Relaxed point defects in WTeS (Pnnm)

Each is one defect in a periodic cell, named by the atoms that it adds and removes. Nearby atoms may have rearranged, and its site needn't be the most stable one. Unless it was free, the lattice is the bulk crystal's, which may come from another functional.

One interstitial S atom (S25Te24W24, charge -2), relaxed in r2SCAN+rVV10:
73
Lattice="0 -11.4421 0 0 -5.721 10.0403 -13.6594 0 0" pbc="T T T"
Te -5.47 -9.919 0.001
S -2.062 -9.866 0.006
W -3.565 -8.001 0.033
Te -8.201 -7.265 0.011
Te -5.464 -4.17 0.015
W -10.095 -3.438 0.034
S -11.592 -1.571 0.003
S -8.693 -10.142 1.643
S -4.964 -1.296 1.645
W -10.145 -12.038 1.665
W -3.514 -10.84 1.662
Te -12.077 -10.118 1.677
S -4.966 -7.018 1.702
Te -1.583 -7.041 1.668
W -10.145 -6.319 1.683
W -3.515 -5.121 1.681
Te -12.078 -4.396 1.671
S -8.695 -4.422 1.7
Te -1.582 -1.321 1.674
Te -8.195 -12.989 3.33
Te -5.458 -9.894 3.334
W -10.094 -9.158 3.312
S -11.597 -7.293 3.339
Te -8.19 -7.24 3.344
Te -5.465 -4.196 3.347
S -2.067 -4.146 3.342
W -3.565 -2.28 3.312
S -11.576 -12.985 3.357
S -2.078 -9.895 3.36
W -3.511 -7.983 3.353
W -10.146 -3.456 3.355
S -4.966 -12.765 5.017
Te -1.583 -12.772 4.976
W -10.105 -12.032 5.019
W -3.549 -10.851 5.019
Te -12.071 -10.123 4.974
S -8.692 -10.115 5.014
S -4.962 -7.005 5.011
Te -1.572 -7.037 5.023
W -10.159 -6.331 5.011
W -3.504 -5.113 5.01
Te -12.087 -4.403 5.022
S -8.701 -4.437 5.01
W -10.108 -14.93 6.694
W -3.492 -13.698 6.693
S -11.48 -13.023 6.689
Te -8.175 -12.995 6.693
S 0 -11.44 6.693
Te -5.484 -9.884 6.692
S -2.18 -9.858 6.696
W -10.167 -9.183 6.692
W -3.551 -7.95 6.691
S -11.605 -7.278 6.691
Te -8.225 -7.26 6.691
Te -5.433 -4.178 6.694
S -2.054 -4.161 6.694
S -8.698 -15.875 8.374
Te -12.088 -15.844 8.363
S -4.967 -12.766 8.371
Te -1.588 -12.758 8.412
W -10.111 -12.029 8.367
W -3.555 -10.849 8.367
Te -12.077 -10.107 8.409
S -8.694 -10.115 8.368
S -4.958 -7.001 8.375
Te -1.571 -7.037 8.363
W -10.155 -6.325 8.375
W -3.5 -5.107 8.374
W -10.148 -14.897 10.032
S -11.581 -12.985 10.025
S -2.083 -9.895 10.028
W -3.513 -7.982 10.03
Te -8.195 -7.242 10.038

One interstitial S atom (S25Te24W24, charge -1, atomic moments summing to 0.8 μB), relaxed in r2SCAN+rVV10:
73
Lattice="0 -11.4421 0 0 -5.721 10.0403 -13.6594 0 0" pbc="T T T"
W -10.139 -9.181 0.03
S -11.571 -7.269 0.023
S -11.569 -1.572 0.044
Te -8.174 -1.519 0.04
Te -8.186 -7.275 0.051
W -10.074 -3.441 0.079
W -3.526 -10.833 1.627
Te -1.582 -7.033 1.638
W -3.529 -5.119 1.635
S -4.983 -1.285 1.603
Te -1.596 -1.318 1.631
W -10.131 -12.04 1.71
Te -12.077 -10.127 1.707
S -8.693 -10.138 1.695
S -4.967 -7.022 1.65
W -10.133 -6.327 1.719
Te -12.063 -4.399 1.714
S -8.676 -4.433 1.742
Te -5.473 -9.884 3.294
S -2.088 -9.89 3.322
W -3.521 -7.978 3.315
Te -5.485 -4.198 3.304
S -2.09 -4.145 3.301
W -3.585 -2.276 3.266
S -11.565 -12.996 3.395
Te -8.183 -12.99 3.374
W -10.114 -9.168 3.363
S -11.593 -7.289 3.376
Te -8.188 -7.266 3.38
W -10.13 -3.463 3.393
Te -1.626 -12.789 4.9
S -4.991 -12.761 4.976
W -3.565 -10.85 4.972
S -4.978 -7.004 4.97
Te -1.583 -7.026 4.985
W -10.144 -6.341 5.05
W -3.525 -5.11 4.974
S -8.687 -4.444 5.049
W -10.101 -12.052 5.065
Te -12.068 -10.135 5.051
S -8.698 -10.126 5.055
Te -12.074 -4.411 5.06
W -3.512 -13.7 6.641
S -2.183 -9.851 6.641
W -3.563 -7.944 6.649
W -10.097 -14.937 6.736
S -11.476 -13.029 6.745
Te -8.162 -13 6.733
S 0 -11.44 6.693
Te -5.497 -9.88 6.653
W -10.147 -9.181 6.744
S -11.588 -7.278 6.734
Te -8.205 -7.266 6.728
Te -5.454 -4.172 6.657
S -2.071 -4.16 6.651
S -4.962 -12.754 8.33
Te -1.591 -12.745 8.334
W -3.559 -10.828 8.32
S -4.972 -6.994 8.337
Te -1.585 -7.028 8.325
W -3.515 -5.097 8.336
Te -12.077 -15.854 8.4
S -8.681 -15.877 8.415
W -10.095 -12.03 8.414
S -8.669 -10.119 8.41
W -10.135 -6.328 8.411
Te -12.034 -10.09 8.485
Te -5.471 -15.615 10.006
S -2.067 -15.591 10.009
W -3.545 -13.713 10.022
Te -5.476 -9.89 10.011
S -2.094 -9.884 9.991
W -3.529 -7.975 9.992

One interstitial Te atom (S24Te25W24, charge -2), loosely relaxed in r2SCAN+rVV10:
73
Lattice="0 -11.4421 0 0 -5.721 10.0403 -13.6594 0 0" pbc="T T T"
S -1.822 -9.732 0.014
W -3.254 -7.841 0
S -11.873 -7.437 0.038
S -1.816 -3.986 0.009
W -10.422 -3.597 0.026
S -11.848 -1.694 0.042
Te -8.455 -1.686 0.006
W -3.289 -4.962 1.643
W -10.387 -12.186 1.699
W -3.286 -10.689 1.663
Te -12.319 -10.263 1.682
S -8.954 -10.269 1.666
S -4.718 -6.881 1.674
Te -1.352 -6.883 1.658
W -10.392 -6.462 1.673
S -8.944 -4.558 1.678
Te -12.325 -4.542 1.683
Te -1.358 -1.168 1.665
S -4.741 -1.148 1.661
S -11.856 -13.162 3.334
S -1.807 -9.716 3.298
W -10.413 -9.314 3.345
S -11.848 -7.422 3.328
Te -5.228 -4.025 3.334
S -1.835 -4.005 3.301
W -3.272 -2.105 3.323
Te -8.458 -13.117 3.406
Te -5.215 -9.752 3.373
W -3.26 -7.816 3.364
Te -8.447 -7.407 3.354
W -10.394 -3.61 3.359
Te -1.252 -6.842 4.936
S -4.655 -12.558 5.012
Te -1.304 -12.632 4.983
W -10.467 -12.202 5.023
W -3.199 -10.675 4.987
S -9.04 -10.295 5.033
Te -12.367 -10.246 5.009
S -4.699 -6.843 5.027
W -10.427 -6.486 5.02
W -3.251 -4.964 4.988
Te -12.389 -4.58 4.964
S -9.008 -4.59 5.068
Te -5.006 -9.48 6.641
W -3.088 -7.684 6.641
W -10.583 -15.185 6.733
W -3.223 -13.538 6.666
Te -8.646 -13.393 6.705
S -11.918 -13.181 6.7
S -1.752 -9.691 6.669
W -10.459 -9.334 6.711
S -11.878 -7.416 6.705
Te -8.488 -7.441 6.707
Te -5.19 -3.995 6.675
S -1.801 -4.013 6.673
Te -6.851 -11.407 6.78
S -4.662 -6.84 8.313
Te -12.422 -16.027 8.44
S -8.979 -16.028 8.35
S -4.616 -12.574 8.355
Te -1.307 -12.629 8.369
W -10.482 -12.207 8.386
W -3.197 -10.662 8.354
S -9.055 -10.308 8.382
Te -12.379 -10.245 8.397
Te -1.289 -6.849 8.419
W -10.428 -6.465 8.39
W -3.248 -4.94 8.363
Te -5.232 -15.461 10.026
W -10.414 -15.053 10.016
Te -8.465 -13.117 10
Te -5.212 -9.759 9.97
W -3.282 -7.821 10.028

One interstitial Te atom (S24Te25W24, charge -1, atomic moments summing to 0.8 μB), loosely relaxed in r2SCAN+rVV10:
73
Lattice="0 -11.4421 0 0 -5.721 10.0403 -13.6594 0 0" pbc="T T T"
S -1.822 -9.745 0.015
W -3.252 -7.849 0.001
S -11.874 -7.427 0.039
S -1.803 -3.997 0.022
W -10.427 -3.582 0.024
S -11.856 -1.684 0.033
Te -8.455 -1.682 0.006
W -10.393 -12.176 1.688
W -3.285 -10.698 1.668
Te -12.327 -10.252 1.679
S -8.952 -10.263 1.673
S -4.721 -6.887 1.668
Te -1.348 -6.896 1.662
W -10.394 -6.451 1.671
W -3.283 -4.972 1.652
Te -12.332 -4.533 1.68
S -8.95 -4.543 1.68
S -4.73 -1.165 1.659
Te -1.35 -1.175 1.665
S -11.87 -13.151 3.32
S -1.804 -9.724 3.299
W -10.42 -9.304 3.342
W -3.268 -7.831 3.349
S -11.852 -7.407 3.327
Te -8.453 -7.399 3.35
Te -5.225 -4.027 3.334
S -1.826 -4.019 3.309
W -3.259 -2.121 3.322
Te -8.47 -13.104 3.393
Te -5.206 -9.766 3.372
W -10.404 -3.6 3.362
Te -1.273 -6.858 4.944
S -4.636 -12.577 5.009
Te -1.295 -12.643 4.989
W -10.485 -12.185 5.006
W -3.19 -10.689 4.985
S -9.049 -10.287 5.024
Te -12.379 -10.229 5.006
S -4.691 -6.848 5.026
W -10.423 -6.471 5.014
W -3.254 -4.962 4.991
Te -12.39 -4.57 4.97
S -8.993 -4.581 5.051
W -10.56 -15.172 6.709
W -3.217 -13.549 6.675
Te -8.689 -13.346 6.692
S -11.917 -13.173 6.695
Te -6.843 -11.423 6.74
S -1.757 -9.698 6.679
Te -4.976 -9.527 6.674
W -10.462 -9.322 6.703
W -3.113 -7.697 6.669
S -11.875 -7.402 6.7
Te -8.487 -7.433 6.701
Te -5.191 -3.999 6.681
S -1.804 -4.027 6.679
S -4.681 -6.849 8.33
Te -12.401 -16.01 8.436
S -8.987 -16.023 8.355
S -4.616 -12.583 8.362
Te -1.295 -12.644 8.373
W -10.489 -12.188 8.391
W -3.184 -10.683 8.374
S -9.059 -10.29 8.38
Te -12.384 -10.231 8.392
Te -1.285 -6.858 8.412
W -10.424 -6.468 8.389
W -3.253 -4.957 8.368
Te -5.226 -15.471 10.03
W -10.408 -15.039 10.034
Te -8.473 -13.103 10.005
Te -5.204 -9.768 9.984
W -3.272 -7.83 10.021

One interstitial W atom (S24Te24W25, charge +4), relaxed in r2SCAN+rVV10:
73
Lattice="0 -11.4421 0 0 -5.721 10.0403 -13.6594 0 0" pbc="T T T"
Te -8.301 -7.252 0.02
S -11.719 -7.247 0.01
Te -5.335 -4.196 0.003
S -1.928 -4.181 0.004
S -11.747 -1.457 0.003
Te -8.307 -1.501 0.032
W -10.334 -3.343 0.128
W -3.385 -10.858 1.644
Te -12.252 -10.082 1.642
S -8.838 -10.088 1.641
W -10.274 -11.989 1.669
S -4.82 -7.045 1.677
Te -1.439 -7.047 1.662
W -10.265 -6.278 1.688
W -3.387 -5.135 1.662
Te -12.263 -4.38 1.734
S -8.842 -4.367 1.717
S -4.822 -1.324 1.655
Te -1.438 -1.329 1.654
S -11.727 -12.967 3.344
Te -8.309 -12.97 3.329
Te -5.332 -9.916 3.316
S -1.922 -9.906 3.307
W -10.31 -9.072 3.261
W -3.379 -8.013 3.338
Te -8.294 -7.226 3.33
Te -5.338 -4.182 3.333
S -1.942 -4.181 3.333
W -3.384 -2.28 3.327
S -11.732 -7.187 3.363
W -10.276 -3.421 3.372
S -8.963 -10.138 4.835
S -4.821 -12.762 4.995
Te -1.426 -12.781 4.997
W -10.283 -12.077 5.008
W -3.352 -10.88 4.954
Te -12.229 -10.104 4.991
S -4.809 -7.033 5.012
Te -1.423 -7.026 4.99
W -10.231 -6.324 5.032
W -3.391 -5.127 4.997
S -8.835 -4.385 5.044
Te -12.194 -4.394 5.052
W -10.27 -14.852 6.701
W -3.387 -13.692 6.679
S -11.731 -12.968 6.699
Te -8.158 -12.908 6.688
W -7.757 -10.15 6.724
Te -5.175 -9.886 6.677
S -1.951 -9.9 6.678
W -10.321 -9.164 6.687
W -3.34 -7.93 6.678
Te -8.194 -7.329 6.705
S -11.698 -7.235 6.698
Te -5.328 -4.171 6.682
S -1.957 -4.168 6.682
Te -12.192 -15.835 8.352
S -8.837 -15.826 8.353
S -4.82 -12.763 8.371
Te -1.424 -12.783 8.361
W -10.279 -12.071 8.388
W -3.356 -10.883 8.393
Te -12.229 -10.101 8.405
S -4.805 -7.032 8.353
Te -1.423 -7.024 8.368
W -10.238 -6.323 8.368
W -3.389 -5.126 8.363
S -9.007 -10.109 8.577
Te -5.341 -15.624 10.029
S -1.94 -15.619 10.025
W -10.273 -14.862 10.033
W -3.384 -13.72 10.036
W -3.382 -8.008 10.028

One interstitial W atom (S24Te24W25, charge +2), loosely relaxed in r2SCAN+rVV10:
73
Lattice="0 -11.4421 0 0 -5.721 10.0403 -13.6594 0 0" pbc="T T T"
S -1.929 -9.947 0.008
W -3.357 -8.042 0.002
Te -5.307 -4.231 0.02
S -1.91 -4.242 0.027
W -10.306 -3.372 0.013
W -3.341 -2.343 0.02
S -11.745 -1.473 0.012
Te -8.347 -1.483 0.005
Te -12.246 -10.058 1.645
W -10.301 -11.963 1.675
W -3.354 -10.916 1.683
S -8.856 -10.063 1.672
S -4.803 -7.095 1.679
Te -1.408 -7.099 1.66
W -10.296 -6.242 1.673
W -3.359 -5.195 1.685
Te -12.247 -4.338 1.697
S -8.851 -4.342 1.679
S -4.799 -1.374 1.686
Te -1.409 -1.379 1.712
S -1.91 -9.964 3.346
W -10.314 -9.094 3.338
W -3.349 -8.065 3.345
S -11.745 -7.195 3.33
Te -8.348 -7.206 3.338
S -11.726 -12.932 3.35
Te -8.363 -12.911 3.36
Te -5.308 -9.954 3.353
Te -5.298 -4.242 3.364
S -1.932 -4.225 3.362
W -10.298 -3.395 3.356
W -3.36 -2.318 3.365
Te -12.293 -10.083 4.937
Te -1.375 -7.08 4.941
S -4.806 -12.816 5.038
Te -1.408 -12.819 5.028
W -3.357 -10.917 5.009
S -8.885 -10.062 5.027
S -4.775 -7.098 5.039
W -10.302 -6.247 4.998
Te -12.247 -4.339 5.019
S -8.855 -4.344 5.026
W -10.312 -11.975 5.053
W -3.347 -5.185 5.056
W -10.313 -14.836 6.697
W -3.343 -13.765 6.701
S -11.764 -12.938 6.699
Te -8.361 -12.92 6.695
S -1.93 -9.981 6.705
Te -5.267 -9.937 6.706
W -10.342 -9.136 6.694
W -13.657 -8.579 6.699
W -3.313 -8.022 6.705
S -11.725 -7.177 6.693
Te -8.389 -7.221 6.692
Te -5.294 -4.239 6.703
S -1.891 -4.22 6.699
W -10.308 -11.973 8.342
W -3.343 -5.183 8.345
Te -12.249 -15.782 8.369
S -8.849 -15.784 8.36
S -4.8 -12.814 8.373
Te -1.409 -12.819 8.378
W -3.353 -10.911 8.4
S -8.88 -10.06 8.359
S -4.77 -7.096 8.372
W -10.299 -6.241 8.39
Te -12.28 -10.078 8.458
Te -1.362 -7.075 8.462
Te -5.292 -15.69 10.037
W -10.296 -14.84 10.032
S -11.723 -12.933 10.036
Te -8.357 -12.916 10.033

One interstitial W atom (S24Te24W25, charge +3, atomic moments summing to 0.9 μB), loosely relaxed in r2SCAN+rVV10:
73
Lattice="0 -11.4421 0 0 -5.721 10.0403 -13.6594 0 0" pbc="T T T"
S -1.937 -9.948 0.004
W -3.362 -8.041 0.005
Te -5.303 -4.228 0.02
S -1.91 -4.247 0.037
W -10.311 -3.367 0.015
W -3.333 -2.341 0.021
S -11.749 -1.469 0.02
Te -8.346 -1.481 0.007
Te -12.249 -10.057 1.639
W -10.3 -11.959 1.677
W -3.355 -10.92 1.681
S -8.856 -10.058 1.676
S -4.806 -7.099 1.684
Te -1.405 -7.1 1.657
W -10.294 -6.237 1.668
W -3.361 -5.2 1.69
Te -12.251 -4.337 1.7
S -8.849 -4.338 1.674
S -4.799 -1.379 1.682
Te -1.406 -1.381 1.72
S -1.906 -9.968 3.338
W -10.322 -9.096 3.337
W -3.344 -8.07 3.343
S -11.745 -7.19 3.321
Te -8.352 -7.208 3.337
S -11.718 -12.931 3.354
Te -8.36 -12.909 3.361
Te -5.308 -9.956 3.352
Te -5.305 -4.245 3.365
S -1.937 -4.228 3.366
W -10.294 -3.396 3.353
W -3.362 -2.321 3.365
Te -12.304 -10.104 4.925
Te -1.369 -7.066 4.929
S -4.808 -12.815 5.036
Te -1.408 -12.825 5.028
W -3.354 -10.919 5
S -8.892 -10.056 5.031
S -4.766 -7.106 5.045
W -10.304 -6.241 4.991
Te -12.247 -4.331 5.016
S -8.851 -4.345 5.023
W -10.306 -11.976 5.061
W -3.354 -5.182 5.063
W -10.307 -14.836 6.696
W -3.348 -13.764 6.702
S -11.761 -12.943 6.699
Te -8.353 -12.921 6.696
S -1.941 -9.997 6.704
Te -5.255 -9.933 6.706
W -10.362 -9.138 6.692
W -13.657 -8.579 6.699
W -3.292 -8.02 6.706
S -11.714 -7.161 6.694
Te -8.4 -7.225 6.692
Te -5.302 -4.238 6.702
S -1.894 -4.215 6.699
W -10.301 -11.976 8.335
W -3.349 -5.182 8.337
Te -12.247 -15.775 8.369
S -8.847 -15.785 8.363
S -4.804 -12.813 8.375
Te -1.409 -12.828 8.381
W -3.351 -10.917 8.407
S -8.889 -10.052 8.353
S -4.763 -7.102 8.367
W -10.301 -6.239 8.398
Te -12.285 -10.092 8.47
Te -1.35 -7.054 8.475
Te -5.295 -15.692 10.036
W -10.294 -14.837 10.033
S -11.719 -12.93 10.032
Te -8.351 -12.913 10.032

One interstitial W atom (S24Te24W25, charge +1, atomic moments summing to 0.8 μB), relaxed in r2SCAN+rVV10:
73
Lattice="0 -11.4421 0 0 -5.721 10.0403 -13.6594 0 0" pbc="T T T"
S -1.936 -9.952 0
Te -5.311 -4.231 0.016
S -1.912 -4.24 0.022
W -10.303 -3.379 0.013
W -3.346 -2.343 0.012
S -11.739 -1.48 0.016
Te -8.345 -1.485 0.008
W -10.296 -11.964 1.678
W -3.36 -10.915 1.68
Te -12.24 -10.056 1.652
S -8.852 -10.062 1.678
S -4.81 -7.095 1.676
Te -1.417 -7.103 1.653
W -10.292 -6.242 1.678
W -3.363 -5.195 1.68
Te -12.238 -4.335 1.704
S -8.845 -4.342 1.682
S -4.803 -1.375 1.681
Te -1.416 -1.382 1.706
S -1.916 -9.958 3.342
W -10.309 -9.094 3.346
W -3.353 -8.058 3.345
S -11.743 -7.198 3.336
Te -8.344 -7.205 3.342
S -11.719 -12.927 3.358
Te -8.355 -12.909 3.361
Te -5.31 -9.952 3.35
Te -5.303 -4.245 3.36
S -1.938 -4.229 3.365
W -10.29 -3.393 3.362
W -3.367 -2.321 3.363
Te -12.315 -10.101 4.927
Te -1.346 -7.063 4.926
S -4.81 -12.813 5.036
Te -1.415 -12.82 5.025
W -3.359 -10.914 5.005
S -8.887 -10.056 5.041
S -4.774 -7.102 5.046
W -10.298 -6.248 5
Te -12.24 -4.337 5.024
S -8.849 -4.347 5.03
W -10.297 -11.978 5.062
W -3.36 -5.183 5.063
W -10.303 -14.832 6.701
W -3.352 -13.769 6.697
S -11.762 -12.939 6.699
Te -8.348 -12.92 6.698
S -1.931 -9.976 6.701
Te -5.264 -9.93 6.702
W -10.357 -9.134 6.699
W -13.657 -8.579 6.699
W -3.298 -8.024 6.699
S -11.725 -7.182 6.697
Te -8.392 -7.227 6.696
Te -5.307 -4.238 6.7
S -1.893 -4.219 6.699
W -10.295 -11.975 8.335
W -3.358 -5.18 8.336
Te -12.241 -15.78 8.372
S -8.846 -15.787 8.363
S -4.806 -12.811 8.368
Te -1.415 -12.821 8.373
W -3.357 -10.91 8.398
S -8.881 -10.056 8.352
S -4.768 -7.102 8.358
W -10.297 -6.244 8.393
Te -12.31 -10.095 8.473
Te -1.34 -7.058 8.472
Te -5.3 -15.691 10.036
W -10.289 -14.837 10.035
W -3.365 -13.766 10.036
S -11.718 -12.929 10.033
Te -8.352 -12.913 10.037

Te in place of one W atom (S24Te25W23, charge +2), relaxed in r2SCAN+rVV10:
72
Lattice="0 -11.4421 0 0 -5.721 10.0403 -13.6594 0 0" pbc="T T T"
Te -8.183 -6.986 0.042
W -10.253 -3.427 0.034
S -11.664 -1.508 0.024
Te -8.343 -1.498 0.013
S -11.73 -7.017 0.098
W -3.409 -10.841 1.668
S -4.845 -7.026 1.667
Te -1.465 -7.033 1.668
W -10.23 -6.133 1.743
W -3.408 -5.119 1.666
Te -12.232 -4.318 1.719
S -8.761 -4.298 1.705
S -4.848 -1.305 1.668
Te -1.46 -1.303 1.67
W -10.286 -12.116 1.82
Te -12.201 -10.228 1.799
S -8.877 -10.197 1.835
Te -5.354 -9.899 3.341
S -1.969 -9.887 3.339
W -3.409 -7.983 3.338
S -11.646 -7.32 3.308
Te -8.321 -7.347 3.316
Te -5.349 -4.174 3.342
S -1.966 -4.165 3.338
W -3.404 -2.26 3.338
Te -8.268 -13.006 3.428
W -10.233 -3.46 3.391
S -11.719 -13.041 3.458
W -10.239 -9.284 3.506
Te -1.464 -12.755 5.013
S -4.845 -12.746 5.015
W -3.405 -10.843 5.011
S -4.849 -7.026 5.011
Te -1.462 -7.039 5.007
W -10.259 -6.355 4.996
W -3.405 -5.126 5.006
Te -12.24 -4.465 4.998
S -8.786 -4.459 4.997
W -10.256 -12.055 5.079
Te -12.279 -10.198 5.053
S -8.781 -10.191 5.119
W -10.26 -14.943 6.612
Te -8.272 -7.357 6.627
S -11.74 -7.344 6.598
W -3.403 -13.7 6.685
S -11.698 -13.017 6.74
Te -8.292 -13.032 6.74
Te -5.345 -9.897 6.685
S -1.97 -9.887 6.692
W -10.271 -9.196 6.695
W -3.404 -7.98 6.682
Te -5.343 -4.173 6.684
S -1.973 -4.167 6.686
S -8.734 -4.643 8.136
Te -12.313 -16.017 8.205
W -10.283 -6.457 8.243
Te -1.463 -12.753 8.363
S -4.845 -12.746 8.359
W -10.245 -11.948 8.356
W -3.408 -10.841 8.364
Te -12.234 -10.098 8.389
S -8.803 -10.067 8.38
S -4.844 -7.025 8.361
Te -1.464 -7.031 8.357
W -3.407 -5.119 8.361
Te -10.204 -14.664 9.601
Te -5.356 -15.616 10.035
S -1.966 -15.608 10.038
W -3.406 -13.704 10.031
Te -5.347 -9.883 10.035
S -1.968 -9.885 10.038
W -3.401 -7.978 10.035

Te in place of one W atom (S24Te25W23, charge +1, atomic moments summing to 0.8 μB), relaxed in r2SCAN+rVV10:
72
Lattice="0 -11.4421 0 0 -5.721 10.0403 -13.6594 0 0" pbc="T T T"
Te -8.198 -7.001 0.043
S -1.968 -4.162 -0.001
W -10.249 -3.43 0.027
S -11.66 -1.515 0.022
Te -8.335 -1.5 0.014
S -11.737 -7.031 0.09
W -3.413 -10.839 1.668
S -4.851 -7.024 1.669
Te -1.468 -7.032 1.67
W -10.234 -6.149 1.73
W -3.413 -5.119 1.666
Te -12.224 -4.317 1.706
S -8.766 -4.308 1.706
S -4.853 -1.302 1.67
Te -1.466 -1.306 1.67
W -10.264 -12.108 1.803
Te -12.196 -10.219 1.792
S -8.867 -10.192 1.817
Te -5.357 -9.897 3.342
S -1.97 -9.884 3.34
W -3.412 -7.981 3.341
S -11.644 -7.315 3.313
Te -8.324 -7.327 3.32
Te -5.351 -4.173 3.344
S -1.969 -4.163 3.339
W -3.408 -2.258 3.34
S -11.716 -13.03 3.443
Te -8.271 -13.009 3.426
W -10.24 -3.458 3.39
W -10.243 -9.278 3.486
Te -1.467 -12.754 5.013
S -4.85 -12.744 5.018
W -3.411 -10.841 5.011
S -4.853 -7.023 5.015
Te -1.468 -7.038 5.009
W -10.245 -6.355 5
W -3.409 -5.121 5.01
Te -12.224 -4.46 4.985
S -8.782 -4.457 4.994
W -10.25 -12.062 5.076
Te -12.251 -10.19 5.063
S -8.785 -10.191 5.11
W -10.26 -14.949 6.609
Te -8.274 -7.356 6.634
S -11.735 -7.346 6.602
W -3.405 -13.698 6.688
S -11.696 -13.021 6.738
Te -8.3 -13.032 6.747
Te -5.347 -9.896 6.688
S -1.971 -9.886 6.691
W -10.265 -9.203 6.706
W -3.408 -7.979 6.686
Te -5.345 -4.171 6.687
S -1.971 -4.164 6.688
S -8.731 -16.076 8.138
Te -12.297 -16.021 8.203
W -10.271 -6.458 8.25
Te -1.466 -12.754 8.364
S -4.848 -12.744 8.363
W -10.246 -11.952 8.362
W -3.411 -10.839 8.365
Te -12.228 -10.095 8.391
S -8.797 -10.079 8.381
S -4.85 -7.023 8.363
Te -1.468 -7.033 8.36
W -3.411 -5.119 8.362
Te -10.219 -14.692 9.619
Te -5.357 -15.614 10.035
S -1.966 -15.606 10.038
W -3.408 -13.702 10.035
Te -5.351 -9.884 10.037
W -3.406 -7.977 10.038

Te in place of one W atom (S24Te25W23, charge -1, atomic moments summing to 0.8 μB), relaxed in r2SCAN+rVV10:
72
Lattice="0 -11.4421 0 0 -5.721 10.0403 -13.6594 0 0" pbc="T T T"
Te -8.251 -7.102 0.025
W -10.241 -3.442 0.013
S -11.668 -1.528 0.01
Te -8.316 -1.509 0.013
S -11.699 -7.133 0.051
W -3.419 -10.819 1.668
S -4.856 -7.007 1.67
Te -1.464 -7.013 1.669
W -10.243 -6.189 1.702
W -3.418 -5.102 1.664
Te -12.208 -4.342 1.688
S -8.776 -4.341 1.695
S -4.862 -1.28 1.671
Te -1.47 -1.288 1.666
W -10.243 -12.127 1.76
Te -12.207 -10.211 1.79
S -8.797 -10.216 1.873
Te -5.36 -9.872 3.344
S -1.97 -9.864 3.341
W -3.41 -7.959 3.34
S -11.652 -7.327 3.318
Te -8.335 -7.321 3.315
Te -5.357 -4.154 3.342
S -1.974 -4.142 3.338
W -3.412 -2.236 3.339
S -11.717 -13.019 3.41
Te -8.282 -13.005 3.418
W -10.244 -3.45 3.373
W -10.245 -9.276 3.491
S -4.855 -12.722 5.017
Te -1.467 -12.735 5.013
W -3.414 -10.819 5.012
S -4.857 -7.002 5.014
Te -1.466 -7.016 5.013
W -10.245 -6.361 5.001
W -3.413 -5.1 5.012
Te -12.206 -4.457 4.974
S -8.792 -4.462 4.979
W -10.255 -12.075 5.069
Te -12.226 -10.182 5.087
S -8.79 -10.197 5.12
W -10.256 -14.98 6.624
S -11.708 -7.328 6.649
W -3.407 -13.674 6.688
Te -5.355 -9.877 6.689
S -1.975 -9.865 6.693
W -10.257 -9.213 6.74
W -3.413 -7.959 6.686
Te -8.294 -7.345 6.653
Te -5.349 -4.144 6.682
S -1.975 -4.14 6.687
S -11.681 -13.043 6.751
Te -8.331 -13.04 6.756
S -8.596 -4.606 8.065
Te -12.384 -16.026 8.156
W -10.241 -6.394 8.293
S -4.855 -12.725 8.364
Te -1.465 -12.735 8.366
W -10.245 -11.958 8.368
W -3.417 -10.821 8.367
Te -12.222 -10.104 8.407
S -8.776 -10.103 8.393
S -4.86 -7.002 8.361
Te -1.475 -7.018 8.364
W -3.418 -5.098 8.359
Te -10.228 -15.051 9.702
Te -5.363 -15.593 10.035
S -1.971 -15.587 10.037
W -3.41 -13.681 10.036
Te -5.365 -9.873 10.038
S -1.974 -9.862 10.039
W -3.418 -7.961 10.037

W in place of one S atom (S23Te24W25, charge -2), relaxed in r2SCAN+rVV10:
72
Lattice="0 -11.4421 0 0 -5.721 10.0403 -13.6594 0 0" pbc="T T T"
W -10.36 -9.089 0.012
Te -8.43 -7.204 0.008
W -11.555 -6.601 0.012
Te -8.389 -1.557 0.003
S -11.769 -1.513 0.006
S -8.874 -10.103 1.641
W -10.301 -12.03 1.67
W -3.393 -10.85 1.673
Te -12.234 -10.037 1.695
S -4.823 -7.039 1.661
Te -1.402 -7.047 1.664
W -3.372 -5.143 1.665
Te -12.316 -4.454 1.685
S -8.849 -4.411 1.652
S -4.828 -1.319 1.661
Te -1.439 -1.319 1.671
W -10.183 -6.38 1.967
S -11.719 -13.035 3.323
Te -8.325 -13.018 3.283
Te -5.343 -9.91 3.342
S -1.947 -9.899 3.346
W -3.391 -8 3.332
Te -5.332 -4.193 3.335
W -10.258 -3.504 3.342
W -3.384 -2.272 3.339
W -10.247 -9.176 3.403
S -1.949 -4.177 3.351
Te -8.169 -7.372 3.484
S -11.72 -7.317 3.493
S -4.831 -12.761 5.01
Te -1.442 -12.763 5.016
W -10.235 -12.079 4.964
W -3.395 -10.856 5.012
Te -12.184 -10.173 5.02
S -8.802 -10.165 5.047
Te -1.448 -7.05 5.015
S -4.827 -7.042 5.017
W -3.392 -5.134 5.016
Te -12.185 -4.445 5.029
S -8.795 -4.443 5.01
W -10.234 -6.349 5.084
W -10.241 -14.894 6.649
Te -8.172 -13.074 6.572
S -11.72 -13.04 6.559
W -3.39 -13.713 6.687
Te -5.335 -9.91 6.696
S -1.952 -9.897 6.681
W -10.268 -9.212 6.709
W -3.388 -7.992 6.696
S -11.723 -7.298 6.719
Te -5.34 -4.186 6.686
S -1.95 -4.174 6.69
Te -8.326 -7.285 6.759
W -10.177 -12.081 8.084
S -8.878 -15.822 8.414
Te -12.225 -15.749 8.353
S -4.821 -12.764 8.369
Te -1.402 -12.767 8.372
W -3.373 -10.866 8.362
Te -12.308 -10.177 8.361
S -8.842 -10.119 8.388
S -4.83 -7.036 8.373
Te -1.44 -7.042 8.361
W -10.303 -6.313 8.385
W -3.392 -5.131 8.36
Te -5.337 -15.617 10.036
S -1.944 -15.626 10.038
W -3.363 -13.708 10.038
Te -5.318 -9.918 10.034
S -1.925 -9.903 10.035
W -10.378 -9.17 10.039
W -3.375 -7.999 10.033
